Relaxed crystal structures

Ba3PtS5 (P63/mcm), relaxed in r2SCAN+rVV10:
{"group": "P6_3/mcm", "cell": {"a": 8.69, "c": 7.009}, "sites": [["Pt", "2b", 0, 0, 0], ["Ba", "6g", 0.5868, 0, 0.25], ["S", "6g", 0.2005, 0, 0.25], ["S", "4d", "1/3", "2/3", 0]]}

BaPtS3 (P63/mmc), relaxed in r2SCAN+rVV10:
{"group": "P6_3/mmc", "cell": {"a": 6.633, "c": 6.115}, "sites": [["Pt", "2a", 0, 0, 0], ["Ba", "2d", "1/3", "2/3", 0.75], ["S", "6h", 0.1605, 0.321, 0.25]]}

Rb2PtS5 (P21/m), relaxed in r2SCAN+rVV10:
{"group": "P2_1/m", "cell": {"a": 8.742, "b": 7.303, "c": 8.089, "beta": 125.66}, "sites": [["Pt", "2a", 0, 0, 0], ["Rb", "2c", 0, 0, 0.5], ["Rb", "2d", 0.5, 0, 0.5], ["S", "2e", 0.0938, 0.25, 0.2334], ["S", "2e", 0.872, 0.25, 0.7584], ["S", "4f", 0.2739, 0.0126, -0.0048], ["S", "2e", 0.4216, 0.25, 0.1281]]}

Rb2PtS5 (P21/m), relaxed in r2SCAN+rVV10:
{"group": "P2_1/m", "cell": {"a": 8.665, "b": 7.303, "c": 6.913, "beta": 115.48}, "sites": [["Pt", "2a", 0, 0, 0], ["Rb", "4f", 0.2644, 0.0074, 0.6314], ["S", "2e", 0.971, 0.25, 0.2067], ["S", "2e", -0.0133, 0.25, 0.7634], ["S", "4f", 0.3047, 0.0142, 0.1399], ["S", "2e", 0.3893, 0.25, 0.3179]]}

Rb2PtAl2S5 (Imm2), relaxed in r2SCAN+rVV10:
{"group": "Imm2", "cell": {"a": 3.622, "b": 16.191, "c": 8.498}, "sites": [["Pt", "2b", 0.5, 0, 0], ["S", "4d", 0, 0.0925, 0.0016], ["Al", "4d", 0, 0.112, 0.267], ["S", "2a", 0, 0, 0.4244], ["S", "4d", 0.5, 0.1926, 0.3143], ["Rb", "4d", 0.5, 0.1439, 0.6837]]}

Rb3Pt2Sc3S10 (C2/m), relaxed in r2SCAN+rVV10:
{"group": "C2/m", "cell": {"a": 6.335, "b": 18.072, "c": 8.102, "beta": 105.6}, "sites": [["Sc", "2a", 0, 0, 0], ["Sc", "4g", 0, 0.4004, 0], ["Pt", "4g", 0, 0.2003, 0], ["Rb", "2d", 0.5, 0, 0.5], ["Rb", "4h", 0, 0.1303, 0.5], ["S", "4i", 0.7339, 0, 0.193], ["S", "8j", 0.2249, 0.106, 0.1797], ["S", "8j", 0.7333, 0.2079, 0.1638]]}

SrPtSc2S6 (P-1), relaxed in r2SCAN+rVV10:
{"group": "P-1", "cell": {"a": 9.594, "b": 7.296, "c": 8.117, "alpha": 89.78, "beta": 60.13, "gamma": 79.03}, "sites": [["Pt", "2i", -0.0004, 0.2502, 0.0062], ["Sc", "2i", 0.3366, 0.9171, -0.0011], ["Sc", "2i", 0.3392, 0.4132, -0.0064], ["S", "2i", 0.127, 0.2182, 0.1994], ["S", "2i", 0.1269, 0.7159, 0.1889], ["S", "2i", 0.8235, 0.0412, 0.1849], ["S", "2i", 0.8239, 0.5454, 0.1857], ["S", "2i", 0.4624, 0.8846, 0.2165], ["S", "2i", 0.4631, 0.3832, 0.2101], ["Sr", "2i", 0.215, 0.1982, 0.4962]]}

BaPtSc2S6 (P-1), relaxed in r2SCAN+rVV10:
{"group": "P-1", "cell": {"a": 9.58, "b": 7.318, "c": 8.376, "alpha": 89.83, "beta": 62.22, "gamma": 79.04}, "sites": [["Pt", "2i", 0.0009, 0.2499, 0.002], ["Sc", "2i", 0.335, 0.9164, 0.003], ["Sc", "2i", 0.3361, 0.4148, -0.0007], ["S", "2i", 0.1302, 0.2168, 0.1912], ["S", "2i", 0.131, 0.7153, 0.1861], ["S", "2i", 0.8298, 0.0429, 0.1728], ["S", "2i", 0.8305, 0.5404, 0.1735], ["S", "2i", 0.4749, 0.8812, 0.2035], ["S", "2i", 0.4743, 0.3811, 0.1976], ["Ba", "2i", 0.2212, 0.1974, 0.4968]]}

Rb3Pt2Sc3S10 (Cm), relaxed in r2SCAN+rVV10:
{"group": "Cm", "cell": {"a": 6.335, "b": 18.112, "c": 8.123, "beta": 74.52}, "sites": [["Sc", "2a", 0, 0, 0], ["Sc", "4b", 0.0004, 0.4027, 0.0046], ["Pt", "4b", 0.0084, 0.2011, 0.0014], ["Rb", "2a", 0.8328, 0, 0.5068], ["Rb", "4b", 0.2237, 0.184, 0.4992], ["S", "2a", 0.5977, 0, 0.1942], ["S", "2a", 0.3973, 0, 0.8158], ["S", "4b", 0.0995, 0.1062, 0.1804], ["S", "4b", 0.8996, 0.107, 0.8258], ["S", "4b", 0.634, 0.2071, 0.1669], ["S", "4b", 0.3883, 0.2061, 0.8371]]}

K3Lu3Pt2S10 (Cm), relaxed in r2SCAN+rVV10:
{"group": "Cm", "cell": {"a": 6.437, "b": 18.519, "c": 7.848, "beta": 73.87}, "sites": [["Lu", "2a", 0, 0, 0], ["Lu", "4b", -0.0014, 0.4001, 0.008], ["Pt", "4b", 0.0023, 0.2023, 0.0057], ["K", "2a", 0.8339, 0, 0.5093], ["K", "4b", 0.2116, 0.1891, 0.5008], ["S", "2a", 0.5926, 0, 0.21], ["S", "2a", 0.4048, 0, 0.8044], ["S", "4b", 0.0874, 0.1095, 0.1953], ["S", "4b", 0.906, 0.1104, 0.8158], ["S", "4b", 0.6298, 0.2099, 0.1805], ["S", "4b", 0.3782, 0.2089, 0.8326]]}

Rb2PtS7 (P21/m), relaxed in r2SCAN+rVV10:
{"group": "P2_1/m", "cell": {"a": 9.595, "b": 7.526, "c": 7.28, "beta": 105.07}, "sites": [["Pt", "2a", 0, 0, 0], ["Rb", "4f", 0.2073, 0.0039, 0.5687], ["S", "2e", 0.0275, 0.25, 0.2165], ["S", "2e", 0.9875, 0.25, 0.7804], ["S", "4f", 0.2491, -0.0383, 0.0129], ["S", "4f", 0.3983, 0.0202, 0.2536], ["S", "2e", 0.5064, 0.25, 0.2077]]}

Cs3Pt2Sc3S10 (Cm), relaxed in r2SCAN+rVV10:
{"group": "Cm", "cell": {"a": 6.347, "b": 18.107, "c": 8.507, "beta": 75.06}, "sites": [["Sc", "2a", 0, 0, 0], ["Sc", "4b", 0.0014, 0.4022, 0.0027], ["Pt", "4b", 0.0121, 0.2011, -0.0014], ["Cs", "2a", 0.8356, 0, 0.5053], ["Cs", "4b", 0.2472, 0.175, 0.498], ["S", "2a", 0.5985, 0, 0.1857], ["S", "2a", 0.3951, 0, 0.8221], ["S", "4b", 0.1036, 0.1063, 0.17], ["S", "4b", 0.8981, 0.1068, 0.8335], ["S", "4b", 0.6411, 0.2073, 0.156], ["S", "4b", 0.3903, 0.2064, 0.8424]]}

Rb3Pt2Sc3S10 (Cm), relaxed in r2SCAN:
{"group": "Cm", "cell": {"a": 6.363, "b": 18.229, "c": 8.186, "beta": 74.68}, "sites": [["Sc", "2a", 0, 0, 0], ["Sc", "4b", 0, 0.4027, 0.0048], ["Pt", "4b", 0.0064, 0.2012, 0.0023], ["Rb", "2a", 0.8285, 0, 0.5066], ["Rb", "4b", 0.2224, 0.183, 0.4999], ["S", "2a", 0.599, 0, 0.1915], ["S", "2a", 0.3965, 0, 0.8182], ["S", "4b", 0.0998, 0.1063, 0.1785], ["S", "4b", 0.8983, 0.107, 0.8281], ["S", "4b", 0.6326, 0.2072, 0.1657], ["S", "4b", 0.3848, 0.2063, 0.8401]]}

Rb3Pt2Sc3S10 (Cm), relaxed in r2SCAN+rVV10:
{"group": "Cm", "cell": {"a": 15.665, "b": 3.697, "c": 16.618, "beta": 110.76}, "sites": [["Sc", "2a", 0, 0, 0], ["Sc", "2a", 0.1058, 0.5, 0.1968], ["Sc", "2a", 0.9055, 0.5, 0.8003], ["Pt", "2a", 0.2069, 0, 0.402], ["Pt", "2a", 0.805, 0, 0.5939], ["S", "2a", 0.1617, 0, 0.1237], ["S", "2a", 0.8448, 0, 0.8696], ["S", "2a", 0.2564, 0.5, 0.3367], ["S", "2a", 0.7561, 0.5, 0.66], ["S", "2a", 0.3466, 0, 0.522], ["S", "2a", 0.6651, 0, 0.4734], ["S", "2a", 0.9498, 0, 0.7109], ["S", "2a", 0.0625, 0, 0.2873], ["S", "2a", 0.0543, 0.5, 0.9206], ["S", "2a", 0.9496, 0.5, 0.0827], ["Rb", "2a", 0.2353, 0, 0.9603], ["Rb", "2a", 0.3794, 0, 0.2521], ["Rb", "2a", 0.0736, 0.5, 0.6347]]}

Rb3Pt2Sc3S10 (Cm), relaxed in r2SCAN+rVV10:
{"group": "Cm", "cell": {"a": 21.214, "b": 3.702, "c": 11.512, "beta": 90.19}, "sites": [["Sc", "2a", 0, 0, 0], ["Sc", "2a", 0.101, 0.5, 0.1914], ["Sc", "2a", 0.9033, 0.5, 0.7945], ["Pt", "2a", 0.2014, 0, 0.404], ["Pt", "2a", 0.7993, 0, 0.5953], ["S", "2a", 0.1231, 0, 0.046], ["S", "2a", 0.8824, 0, 0.9405], ["S", "2a", 0.2182, 0.5, 0.2749], ["S", "2a", 0.7841, 0.5, 0.7277], ["S", "2a", 0.3093, 0, 0.462], ["S", "2a", 0.6911, 0, 0.5364], ["S", "2a", 0.9102, 0, 0.6368], ["S", "2a", 0.0919, 0, 0.3534], ["S", "2a", 0.0173, 0.5, 0.8442], ["S", "2a", 0.9851, 0.5, 0.1507], ["Rb", "2a", 0.1293, 0, 0.7556], ["Rb", "2a", 0.2837, 0, 0.074], ["Rb", "2a", 0.9695, 0.5, 0.4306]]}
